Relaxed structures from a DFT study of a neutral P atom on Ge's site in clean Ge(111)-2×2 with adatoms

They can include metastable forms and reference structures, such as a clean host or a free molecule. Learned potentials proposed many of the starting structures, and made any amorphous part.

A slab (Ge122H12P, net moment 1 μB), relaxed in r2SCAN+rVV10 with the first 36 atoms held:
135
Lattice="13.8573 0 0 6.9286 12.0007 0 0 0 30" pbc="T T F"
H 4.619 0 6
H 11.548 0 6
H 1.155 2 6
H 8.083 2 6
H 4.619 4 6
H 11.548 4 6
H 8.083 6 6
H 15.012 6 6
H 4.619 8.001 6
H 11.548 8.001 6
H 8.083 10.001 6
H 15.012 10.001 6
Ge 4.619 0 7.54
Ge 11.548 0 7.54
Ge 1.155 2 7.54
Ge 8.083 2 7.54
Ge 4.619 4 7.54
Ge 11.548 4 7.54
Ge 8.083 6 7.54
Ge 15.012 6 7.54
Ge 4.619 8.001 7.54
Ge 11.548 8.001 7.54
Ge 8.083 10.001 7.54
Ge 15.012 10.001 7.54
Ge 0 0 8.357
Ge 6.929 0 8.357
Ge 3.464 2 8.357
Ge 10.393 2 8.357
Ge 6.929 4 8.357
Ge 13.857 4 8.357
Ge 3.464 6 8.357
Ge 10.393 6 8.357
Ge 6.929 8.001 8.357
Ge 13.857 8.001 8.357
Ge 10.393 10.001 8.357
Ge 17.322 10.001 8.357
Ge 0.005 0.007 10.792
Ge 3.448 2.001 10.789
Ge 10.393 2.001 10.805
Ge 6.931 4.009 10.792
Ge 13.862 3.994 10.792
Ge 3.464 6.001 10.807
Ge 10.384 6.003 10.792
Ge 6.936 7.988 10.789
Ge 13.865 8.015 10.789
Ge 10.393 10.001 10.807
Ge 17.313 10 10.792
Ge 13.86 11.993 10.792
Ge 2.309 0 11.632
Ge 5.766 2 11.552
Ge 12.706 2 11.626
Ge 2.308 3.999 11.633
Ge 9.237 4.003 11.626
Ge 5.775 6 11.633
Ge 12.706 6.007 11.552
Ge 9.238 7.999 11.633
Ge 16.167 8.001 11.632
Ge 5.778 9.994 11.552
Ge 12.704 10.001 11.633
Ge 16.165 11.998 11.626
Ge 5.76 2 13.973
Ge 12.71 6.012 13.973
Ge 5.781 9.988 13.973
Ge 2.305 0.007 14.092
Ge 12.712 2 14.082
Ge 2.305 3.993 14.093
Ge 9.233 4.008 14.082
Ge 5.782 6 14.093
Ge 9.234 7.993 14.093
Ge 16.163 8.008 14.092
Ge 12.711 10.001 14.093
Ge 16.162 11.993 14.082
Ge 8.035 1.999 14.832
Ge 11.573 4.042 14.832
Ge 18.502 11.957 14.831
Ge 4.636 0.028 14.865
Ge 1.153 1.999 14.95
Ge 4.636 3.971 14.865
Ge 14.979 6 14.865
Ge 4.636 8.029 14.865
Ge 11.565 7.971 14.865
Ge 8.05 10 14.865
Ge 15.014 10.001 14.95
Ge 8.085 5.998 14.95
Ge 4.668 0.076 17.323
Ge 7.984 2.001 17.277
Ge 4.669 3.923 17.323
Ge 11.597 4.086 17.277
Ge 14.922 5.996 17.323
Ge 11.59 7.919 17.323
Ge 18.517 8.082 17.323
Ge 7.993 10.006 17.323
Ge 18.526 11.915 17.276
Ge 1.154 2 17.427
Ge 8.083 6 17.428
Ge 15.012 10.001 17.428
Ge 10.394 1.999 17.565
Ge 3.465 5.999 17.748
Ge 10.394 9.999 17.748
Ge 6.942 -0.001 18.282
Ge 13.851 0.011 18.283
Ge 3.459 1.999 18.279
Ge 6.942 4 18.283
Ge 13.851 3.988 18.282
Ge 10.387 5.988 18.282
Ge 6.932 7.995 18.279
Ge 13.861 8.005 18.279
Ge 17.315 10.012 18.283
Ge 10.386 2.011 19.955
Ge 17.314 6.014 20.143
Ge 10.385 10.014 20.143
Ge 6.857 0.17 20.793
Ge 3.622 2.007 20.781
Ge 6.852 3.837 20.793
Ge 13.746 4.147 20.793
Ge 10.573 5.985 20.793
Ge 13.772 7.867 20.781
Ge 6.848 8.14 20.781
Ge 17.501 10.031 20.794
Ge 20.669 11.861 20.794
Ge 9.348 0.196 21.229
Ge 12.478 2.003 21.229
Ge 9.344 3.816 21.231
Ge 16.205 4.095 21.307
Ge 5.673 5.991 21.308
Ge 16.221 7.93 21.311
Ge 9.297 8.084 21.308
Ge 12.601 10.015 21.307
Ge 9.272 11.918 21.311
Ge 5.759 2 22.051
Ge 12.71 6.013 22.051
Ge 5.781 9.989 22.051
P 10.39 2.005 22.65
Ge 17.32 6.003 22.738
Ge 10.391 10.003 22.738

A slab (Ge122H12P, net moment 1 μB), relaxed in r2SCAN+rVV10 with the first 36 atoms held:
135
Lattice="13.8573 0 0 6.9286 12.0007 0 0 0 30" pbc="T T F"
H 4.619 0 6
H 11.548 0 6
H 1.155 2 6
H 8.083 2 6
H 4.619 4 6
H 11.548 4 6
H 8.083 6 6
H 15.012 6 6
H 4.619 8.001 6
H 11.548 8.001 6
H 8.083 10.001 6
H 15.012 10.001 6
Ge 4.619 0 7.54
Ge 11.548 0 7.54
Ge 1.155 2 7.54
Ge 8.083 2 7.54
Ge 4.619 4 7.54
Ge 11.548 4 7.54
Ge 8.083 6 7.54
Ge 15.012 6 7.54
Ge 4.619 8.001 7.54
Ge 11.548 8.001 7.54
Ge 8.083 10.001 7.54
Ge 15.012 10.001 7.54
Ge 0 0 8.357
Ge 6.929 0 8.357
Ge 3.464 2 8.357
Ge 10.393 2 8.357
Ge 6.929 4 8.357
Ge 13.857 4 8.357
Ge 3.464 6 8.357
Ge 10.393 6 8.357
Ge 6.929 8.001 8.357
Ge 13.857 8.001 8.357
Ge 10.393 10.001 8.357
Ge 17.322 10.001 8.357
Ge 0.004 0.008 10.791
Ge 3.453 2.001 10.791
Ge 10.393 2 10.805
Ge 6.932 4.009 10.791
Ge 13.861 3.993 10.792
Ge 10.383 6.001 10.791
Ge 17.32 6.001 10.804
Ge 6.932 7.995 10.793
Ge 13.862 8.01 10.791
Ge 10.393 10.002 10.804
Ge 17.313 10.001 10.791
Ge 13.862 11.993 10.792
Ge 2.308 0.001 11.627
Ge 5.772 2 11.559
Ge 12.705 1.999 11.628
Ge 2.309 3.999 11.629
Ge 9.238 4.001 11.625
Ge 5.774 6.001 11.626
Ge 12.704 6.002 11.559
Ge 9.238 8 11.626
Ge 16.166 8.002 11.627
Ge 5.773 10.002 11.565
Ge 12.704 10 11.629
Ge 16.167 11.998 11.629
Ge 5.773 1.998 13.983
Ge 12.704 6 13.983
Ge 19.628 10.005 13.992
Ge 2.304 0.008 14.084
Ge 12.712 1.997 14.086
Ge 2.307 3.992 14.088
Ge 9.235 4.006 14.081
Ge 5.779 6.002 14.083
Ge 9.234 7.997 14.083
Ge 16.163 8.009 14.084
Ge 12.711 9.999 14.088
Ge 16.164 11.991 14.086
Ge 8.05 1.996 14.847
Ge 11.568 4.027 14.847
Ge 4.634 0.026 14.856
Ge 1.157 1.999 14.946
Ge 4.638 3.971 14.858
Ge 8.083 6.001 14.928
Ge 14.982 6 14.856
Ge 4.635 8.03 14.859
Ge 11.564 7.969 14.858
Ge 8.05 10.002 14.859
Ge 15.012 9.998 14.946
Ge 18.492 11.974 14.87
Ge 4.664 0.075 17.31
Ge 8.004 1.991 17.294
Ge 4.663 3.925 17.315
Ge 11.595 4.065 17.294
Ge 14.924 5.999 17.31
Ge 11.591 7.925 17.315
Ge 18.516 8.083 17.315
Ge 7.992 10.007 17.315
Ge 18.512 11.938 17.325
Ge 1.157 2 17.422
Ge 8.079 6.008 17.397
Ge 15.011 9.998 17.422
Ge 3.465 6.002 17.739
Ge 10.391 10.001 17.74
Ge 10.387 2.01 17.765
Ge 6.948 4.003 18.236
Ge 10.381 5.985 18.236
Ge 13.858 0.011 18.281
Ge 3.462 1.997 18.274
Ge 13.862 3.994 18.265
Ge 6.931 7.997 18.265
Ge 13.861 8.001 18.274
Ge 17.312 10.006 18.281
Ge 13.86 11.993 18.266
Ge 3.491 5.992 20.134
Ge 10.386 9.974 20.135
Ge 10.385 2.012 20.156
Ge 6.913 3.841 20.73
Ge 10.538 5.934 20.73
Ge 6.853 0.132 20.762
Ge 3.655 2.007 20.777
Ge 13.781 4.132 20.762
Ge 13.756 7.838 20.777
Ge 6.842 8.15 20.767
Ge 17.473 10.04 20.782
Ge 20.675 11.889 20.783
P 9.324 3.852 21.261
Ge 2.371 4.089 21.301
Ge 5.703 5.99 21.298
Ge 16.226 7.907 21.301
Ge 9.283 8.057 21.298
Ge 12.595 9.992 21.302
Ge 9.289 11.903 21.302
Ge 9.276 0.139 21.378
Ge 12.563 2.037 21.378
Ge 5.824 1.999 22.021
Ge 12.678 5.956 22.021
Ge 19.629 10.004 22.026
Ge 3.479 5.993 22.734
Ge 10.392 9.983 22.735
Ge 10.351 2.073 22.892

A slab (Ge122H12P, net moment 1 μB), relaxed in r2SCAN+rVV10 with the first 36 atoms held:
135
Lattice="13.8573 0 0 6.9286 12.0007 0 0 0 30" pbc="T T F"
H 4.619 0 6
H 11.548 0 6
H 1.155 2 6
H 8.083 2 6
H 4.619 4 6
H 11.548 4 6
H 8.083 6 6
H 15.012 6 6
H 4.619 8.001 6
H 11.548 8.001 6
H 8.083 10.001 6
H 15.012 10.001 6
Ge 4.619 0 7.54
Ge 11.548 0 7.54
Ge 1.155 2 7.54
Ge 8.083 2 7.54
Ge 4.619 4 7.54
Ge 11.548 4 7.54
Ge 8.083 6 7.54
Ge 15.012 6 7.54
Ge 4.619 8.001 7.54
Ge 11.548 8.001 7.54
Ge 8.083 10.001 7.54
Ge 15.012 10.001 7.54
Ge 0 0 8.357
Ge 6.929 0 8.357
Ge 3.464 2 8.357
Ge 10.393 2 8.357
Ge 6.929 4 8.357
Ge 13.857 4 8.357
Ge 3.464 6 8.357
Ge 10.393 6 8.357
Ge 6.929 8.001 8.357
Ge 13.857 8.001 8.357
Ge 10.393 10.001 8.357
Ge 17.322 10.001 8.357
Ge 13.86 0.009 10.791
Ge 3.453 2.002 10.792
Ge 10.393 2.001 10.805
Ge 6.933 4.011 10.792
Ge 13.86 3.994 10.792
Ge 3.464 6.001 10.805
Ge 10.384 6.003 10.791
Ge 6.933 7.994 10.792
Ge 13.863 8.008 10.792
Ge 10.393 10.001 10.805
Ge 17.313 9.999 10.792
Ge 13.862 11.992 10.791
Ge 2.307 0.001 11.625
Ge 5.774 2 11.556
Ge 12.704 2 11.629
Ge 9.239 4.003 11.625
Ge 16.164 4 11.628
Ge 5.775 6.003 11.628
Ge 12.702 6 11.564
Ge 9.237 7.999 11.629
Ge 16.167 8.001 11.632
Ge 5.774 10.001 11.564
Ge 12.705 9.998 11.626
Ge 16.168 11.997 11.626
Ge 5.772 2.003 13.979
Ge 12.706 6 13.99
Ge 5.772 9.997 13.99
Ge 2.3 0.005 14.081
Ge 12.711 1.999 14.088
Ge 9.238 4.011 14.081
Ge 16.159 3.998 14.085
Ge 5.78 6.005 14.085
Ge 9.234 7.992 14.088
Ge 16.165 8.004 14.09
Ge 12.712 9.996 14.083
Ge 16.166 11.99 14.083
Ge 4.634 0.025 14.836
Ge 8.055 2 14.837
Ge 4.635 3.973 14.845
Ge 1.157 2.001 14.941
Ge 11.567 4.027 14.861
Ge 8.082 5.999 14.941
Ge 14.978 6.001 14.87
Ge 4.636 8.03 14.87
Ge 11.564 7.969 14.861
Ge 8.051 9.998 14.861
Ge 15.014 9.998 14.942
Ge 18.495 11.971 14.861
Ge 4.654 0.069 17.286
Ge 8.007 2.005 17.286
Ge 4.649 3.948 17.289
Ge 11.601 4.076 17.319
Ge 14.939 6.002 17.321
Ge 11.597 7.921 17.319
Ge 18.511 8.065 17.321
Ge 7.991 9.992 17.319
Ge 18.521 11.918 17.319
Ge 15.006 2.003 17.416
Ge 8.084 6.007 17.416
Ge 15.019 9.988 17.417
Ge 10.4 1.998 17.734
Ge 10.391 9.993 17.734
Ge 17.32 6.003 17.801
Ge 3.467 2.004 18.225
Ge 6.924 4 18.225
Ge 13.859 11.998 18.209
Ge 0.009 0.005 18.271
Ge 13.869 3.997 18.284
Ge 10.384 5.995 18.271
Ge 6.925 7.989 18.284
Ge 13.863 8.003 18.285
Ge 17.316 9.997 18.285
Ge 10.397 2.007 20.132
Ge 10.385 10.001 20.132
Ge 17.317 6.009 20.188
Ge 6.857 0.124 20.706
Ge 3.592 2.033 20.721
Ge 6.836 3.906 20.721
Ge 13.829 4.138 20.787
Ge 10.549 5.991 20.776
Ge 13.805 7.873 20.788
Ge 6.824 8.094 20.788
Ge 17.458 9.982 20.788
Ge 6.859 11.861 20.776
Ge 9.298 0.11 21.319
Ge 12.605 2.007 21.281
Ge 9.281 3.885 21.321
Ge 9.281 8.089 21.281
Ge 12.578 10.004 21.319
Ge 9.317 11.906 21.321
Ge 2.408 4.136 21.421
Ge 5.607 5.983 21.421
Ge 16.238 7.877 21.397
P 5.773 2.002 21.632
Ge 12.71 5.998 22.021
Ge 5.772 9.993 22.021
Ge 10.4 2 22.746
Ge 10.39 9.995 22.747
Ge 17.32 6.003 22.976

A slab (Ge122H12P, net moment 1 μB), relaxed in r2SCAN+rVV10 with the first 36 atoms held:
135
Lattice="13.8573 0 0 6.9286 12.0007 0 0 0 30" pbc="T T F"
H 4.619 0 6
H 11.548 0 6
H 1.155 2 6
H 8.083 2 6
H 4.619 4 6
H 11.548 4 6
H 8.083 6 6
H 15.012 6 6
H 4.619 8.001 6
H 11.548 8.001 6
H 8.083 10.001 6
H 15.012 10.001 6
Ge 4.619 0 7.54
Ge 11.548 0 7.54
Ge 1.155 2 7.54
Ge 8.083 2 7.54
Ge 4.619 4 7.54
Ge 11.548 4 7.54
Ge 8.083 6 7.54
Ge 15.012 6 7.54
Ge 4.619 8.001 7.54
Ge 11.548 8.001 7.54
Ge 8.083 10.001 7.54
Ge 15.012 10.001 7.54
Ge 0 0 8.357
Ge 6.929 0 8.357
Ge 3.464 2 8.357
Ge 10.393 2 8.357
Ge 6.929 4 8.357
Ge 13.857 4 8.357
Ge 3.464 6 8.357
Ge 10.393 6 8.357
Ge 6.929 8.001 8.357
Ge 13.857 8.001 8.357
Ge 10.393 10.001 8.357
Ge 17.322 10.001 8.357
Ge 0.005 0.008 10.791
Ge 3.457 2.001 10.793
Ge 10.393 2 10.804
Ge 6.933 4.009 10.791
Ge 13.862 3.993 10.791
Ge 3.464 6.001 10.804
Ge 10.383 6.001 10.791
Ge 6.932 7.995 10.793
Ge 13.86 8.007 10.793
Ge 10.393 10.001 10.804
Ge 17.312 10.001 10.791
Ge 13.861 11.993 10.791
Ge 2.31 0.001 11.626
Ge 5.777 2 11.565
Ge 12.705 2 11.626
Ge 2.309 3.998 11.627
Ge 9.238 4.001 11.625
Ge 5.775 6.001 11.626
Ge 12.701 5.998 11.565
Ge 9.237 7.999 11.626
Ge 16.166 8.001 11.626
Ge 12.704 10 11.626
Ge 19.63 10.003 11.566
Ge 16.166 11.999 11.626
Ge 5.781 2 13.992
Ge 12.699 5.994 13.993
Ge 19.628 10.006 13.994
Ge 2.307 0.007 14.083
Ge 12.712 2 14.082
Ge 2.306 3.992 14.083
Ge 9.234 4.008 14.081
Ge 5.782 6.001 14.083
Ge 9.233 7.994 14.083
Ge 16.162 8.006 14.083
Ge 12.711 9.999 14.083
Ge 16.162 11.992 14.082
Ge 4.637 0.026 14.856
Ge 1.157 1.999 14.939
Ge 8.061 1.999 14.86
Ge 4.637 3.971 14.856
Ge 11.559 4.018 14.86
Ge 8.083 6 14.938
Ge 14.98 5.998 14.856
Ge 4.635 8.028 14.857
Ge 11.564 7.971 14.856
Ge 8.051 10.001 14.857
Ge 15.012 9.998 14.939
Ge 18.488 11.981 14.861
Ge 4.661 0.077 17.31
Ge 8.011 2 17.312
Ge 4.661 3.923 17.309
Ge 11.584 4.063 17.312
Ge 14.924 6.002 17.31
Ge 11.594 7.925 17.309
Ge 4.664 8.075 17.311
Ge 7.997 9.999 17.311
Ge 18.513 11.937 17.314
Ge 1.157 2 17.411
Ge 8.082 6.003 17.411
Ge 15.011 9.998 17.411
Ge 3.465 5.998 17.739
Ge 10.395 9.999 17.739
Ge 10.393 1.999 17.826
Ge 13.859 0.006 18.257
Ge 3.458 1.999 18.271
Ge 6.934 4.004 18.255
Ge 13.859 3.992 18.255
Ge 10.387 5.998 18.255
Ge 6.932 7.994 18.27
Ge 13.861 8.006 18.271
Ge 17.315 10.002 18.257
Ge 13.863 11.995 18.255
Ge 17.316 6.011 20.134
Ge 10.385 10.011 20.134
P 10.389 2.006 20.156
Ge 6.866 0.167 20.746
Ge 6.863 3.837 20.746
Ge 13.744 4.138 20.746
Ge 10.567 5.975 20.746
Ge 17.496 10.037 20.749
Ge 20.667 11.868 20.749
Ge 3.624 2.006 20.772
Ge 13.772 7.865 20.772
Ge 6.848 8.14 20.771
Ge 9.342 0.182 21.335
Ge 12.493 2.002 21.335
Ge 9.339 3.826 21.334
Ge 16.2 4.093 21.293
Ge 5.678 5.986 21.292
Ge 16.224 7.933 21.296
Ge 9.298 8.076 21.292
Ge 12.605 10.018 21.292
Ge 9.268 11.918 21.296
Ge 5.777 2 22.009
Ge 12.701 5.997 22.01
Ge 19.63 10.002 22.012
Ge 17.32 6.002 22.729
Ge 10.392 10.002 22.729
Ge 10.39 2.005 22.924

A slab (Ge122H12P, net moment 1 μB), relaxed in r2SCAN+rVV10 with the first 36 atoms held:
135
Lattice="13.8573 0 0 6.9286 12.0007 0 0 0 30" pbc="T T F"
H 4.619 0 6
H 11.548 0 6
H 1.155 2 6
H 8.083 2 6
H 4.619 4 6
H 11.548 4 6
H 8.083 6 6
H 15.012 6 6
H 4.619 8.001 6
H 11.548 8.001 6
H 8.083 10.001 6
H 15.012 10.001 6
Ge 4.619 0 7.54
Ge 11.548 0 7.54
Ge 1.155 2 7.54
Ge 8.083 2 7.54
Ge 4.619 4 7.54
Ge 11.548 4 7.54
Ge 8.083 6 7.54
Ge 15.012 6 7.54
Ge 4.619 8.001 7.54
Ge 11.548 8.001 7.54
Ge 8.083 10.001 7.54
Ge 15.012 10.001 7.54
Ge 0 0 8.357
Ge 6.929 0 8.357
Ge 3.464 2 8.357
Ge 10.393 2 8.357
Ge 6.929 4 8.357
Ge 13.857 4 8.357
Ge 3.464 6 8.357
Ge 10.393 6 8.357
Ge 6.929 8.001 8.357
Ge 13.857 8.001 8.357
Ge 10.393 10.001 8.357
Ge 17.322 10.001 8.357
Ge 0.004 0.008 10.791
Ge 3.454 2.002 10.791
Ge 10.393 2 10.805
Ge 6.932 4.01 10.791
Ge 13.863 3.993 10.793
Ge 3.463 6.001 10.804
Ge 10.384 6.002 10.791
Ge 6.932 7.993 10.792
Ge 13.863 8.009 10.791
Ge 10.393 10.001 10.805
Ge 17.311 10.001 10.793
Ge 13.862 11.994 10.791
Ge 2.308 0.002 11.625
Ge 9.237 -0.001 11.631
Ge 5.774 2 11.557
Ge 12.705 2 11.627
Ge 2.31 3.999 11.634
Ge 9.237 4.002 11.624
Ge 5.774 6 11.628
Ge 12.702 6 11.561
Ge 9.236 7.998 11.629
Ge 16.166 8.001 11.629
Ge 5.774 10.001 11.56
Ge 12.705 10 11.626
Ge 5.77 2.002 13.98
Ge 12.707 6 13.986
Ge 5.773 9.996 13.985
Ge 2.303 0.009 14.08
Ge 12.713 1.998 14.085
Ge 2.308 3.996 14.094
Ge 9.236 4.007 14.08
Ge 5.777 6.002 14.085
Ge 9.235 7.994 14.089
Ge 16.164 8.005 14.086
Ge 12.714 10 14.082
Ge 16.163 11.993 14.09
Ge 4.635 0.027 14.846
Ge 1.156 2 14.944
Ge 8.046 2.004 14.85
Ge 4.643 3.97 14.865
Ge 11.566 4.027 14.852
Ge 8.08 5.996 14.935
Ge 14.979 6 14.867
Ge 4.635 8.029 14.863
Ge 11.567 7.972 14.855
Ge 8.051 10.003 14.856
Ge 15.014 9.996 14.944
Ge 18.496 11.969 14.856
Ge 4.658 0.078 17.296
Ge 8.002 1.985 17.308
Ge 4.635 3.935 17.318
Ge 11.598 4.072 17.306
Ge 14.932 6.002 17.317
Ge 11.605 7.931 17.308
Ge 18.51 8.063 17.313
Ge 7.997 10.006 17.311
Ge 18.525 11.908 17.312
Ge 15.009 2.004 17.418
Ge 8.092 6.023 17.41
Ge 15.019 9.991 17.417
Ge 10.402 1.988 17.714
Ge 10.396 9.999 17.73
Ge 17.314 6.002 17.796
Ge 6.934 4.013 18.227
Ge 10.394 6.002 18.248
Ge 13.855 11.983 18.247
Ge 0.006 0.01 18.277
Ge 3.455 1.993 18.266
Ge 13.861 3.996 18.276
Ge 6.928 8.003 18.261
Ge 13.867 8.004 18.284
Ge 17.318 9.991 18.284
Ge 10.378 2.001 20.108
Ge 10.406 10.042 20.125
Ge 3.489 5.995 20.18
P 6.889 3.957 20.636
Ge 6.857 0.163 20.736
Ge 10.547 6.042 20.744
Ge 3.625 2.054 20.755
Ge 13.796 4.155 20.775
Ge 13.808 7.857 20.786
Ge 6.864 8.114 20.754
Ge 17.482 9.965 20.786
Ge 20.699 11.859 20.785
Ge 9.258 3.927 21.238
Ge 9.287 0.072 21.271
Ge 12.571 2.027 21.288
Ge 9.301 8.13 21.28
Ge 12.611 10.017 21.295
Ge 9.312 11.942 21.305
Ge 2.373 4.112 21.366
Ge 5.686 5.967 21.366
Ge 16.262 7.86 21.413
Ge 5.856 2.143 21.898
Ge 12.687 5.994 22.022
Ge 5.781 9.968 22.025
Ge 10.316 1.987 22.718
Ge 10.408 10.018 22.729
Ge 3.475 5.92 22.934

A slab (Ge122H12P, net moment 1 μB), relaxed in r2SCAN+rVV10 with the first 36 atoms held:
135
Lattice="13.8573 0 0 6.9286 12.0007 0 0 0 30" pbc="T T F"
H 4.619 0 6
H 11.548 0 6
H 1.155 2 6
H 8.083 2 6
H 4.619 4 6
H 11.548 4 6
H 8.083 6 6
H 15.012 6 6
H 4.619 8.001 6
H 11.548 8.001 6
H 8.083 10.001 6
H 15.012 10.001 6
Ge 4.619 0 7.54
Ge 11.548 0 7.54
Ge 1.155 2 7.54
Ge 8.083 2 7.54
Ge 4.619 4 7.54
Ge 11.548 4 7.54
Ge 8.083 6 7.54
Ge 15.012 6 7.54
Ge 4.619 8.001 7.54
Ge 11.548 8.001 7.54
Ge 8.083 10.001 7.54
Ge 15.012 10.001 7.54
Ge 0 0 8.357
Ge 6.929 0 8.357
Ge 3.464 2 8.357
Ge 10.393 2 8.357
Ge 6.929 4 8.357
Ge 13.857 4 8.357
Ge 3.464 6 8.357
Ge 10.393 6 8.357
Ge 6.929 8.001 8.357
Ge 13.857 8.001 8.357
Ge 10.393 10.001 8.357
Ge 17.322 10.001 8.357
Ge 0.006 0.008 10.791
Ge 3.458 2.001 10.794
Ge 10.393 2.001 10.803
Ge 6.931 4.01 10.791
Ge 13.863 3.994 10.791
Ge 3.464 6.001 10.804
Ge 10.383 6.003 10.791
Ge 6.931 7.997 10.794
Ge 13.86 8.006 10.794
Ge 10.393 10.001 10.804
Ge 17.312 9.999 10.791
Ge 13.86 11.992 10.791
Ge 2.311 0.002 11.628
Ge 5.778 2 11.567
Ge 12.706 2 11.62
Ge 2.31 3.998 11.628
Ge 9.236 4.003 11.62
Ge 5.775 6.002 11.628
Ge 12.7 5.996 11.567
Ge 9.236 8 11.628
Ge 16.165 8 11.628
Ge 12.704 9.999 11.628
Ge 19.629 10.005 11.567
Ge 16.165 11.998 11.62
Ge 5.78 2 13.996
Ge 12.699 5.995 13.996
Ge 19.628 10.006 13.996
Ge 2.307 0.008 14.085
Ge 12.718 2 14.074
Ge 2.307 3.992 14.085
Ge 9.23 4.014 14.074
Ge 5.782 6.002 14.086
Ge 9.232 7.994 14.086
Ge 16.161 8.007 14.085
Ge 12.711 9.998 14.085
Ge 16.159 11.987 14.074
Ge 8.07 1.999 14.848
Ge 11.555 4.012 14.847
Ge 18.484 11.987 14.848
Ge 4.638 0.026 14.859
Ge 1.158 1.999 14.944
Ge 4.638 3.973 14.859
Ge 8.082 6.002 14.944
Ge 14.98 5.997 14.859
Ge 11.562 7.97 14.859
Ge 18.49 8.029 14.859
Ge 8.051 10.003 14.859
Ge 15.011 9.997 14.944
Ge 4.682 0.082 17.311
Ge 8.046 2 17.301
Ge 4.683 3.917 17.311
Ge 11.566 4.033 17.301
Ge 14.909 5.987 17.311
Ge 11.588 7.903 17.311
Ge 18.515 8.097 17.312
Ge 7.98 10.015 17.312
Ge 18.495 11.968 17.302
Ge 1.163 2 17.417
Ge 8.079 6.008 17.417
Ge 15.007 9.993 17.417
Ge 3.466 5.998 17.738
Ge 10.394 9.998 17.738
P 10.394 1.999 17.764
Ge 13.85 0.029 18.291
Ge 3.466 1.999 18.276
Ge 6.959 4.007 18.29
Ge 13.85 3.97 18.289
Ge 10.372 5.977 18.29
Ge 6.928 8.001 18.275
Ge 13.858 7.999 18.276
Ge 17.3 10.022 18.291
Ge 13.887 11.992 18.289
Ge 10.389 2.008 20.08
Ge 17.315 6.012 20.128
Ge 10.386 10.013 20.128
Ge 6.874 0.15 20.787
Ge 3.633 2.007 20.779
Ge 6.87 3.856 20.787
Ge 13.755 4.123 20.787
Ge 10.547 5.979 20.787
Ge 13.767 7.858 20.778
Ge 6.843 8.149 20.778
Ge 17.476 10.034 20.789
Ge 20.68 11.884 20.789
Ge 9.322 0.15 21.323
Ge 12.53 2.002 21.323
Ge 9.319 3.86 21.324
Ge 16.21 4.094 21.286
Ge 5.671 5.996 21.285
Ge 16.219 7.924 21.29
Ge 9.294 8.087 21.285
Ge 12.6 10.01 21.286
Ge 9.278 11.918 21.29
Ge 5.78 2.001 22.021
Ge 12.699 5.996 22.021
Ge 19.628 10.006 22.022
Ge 17.32 6.002 22.717
Ge 10.392 10.002 22.717
Ge 10.39 2.005 22.885
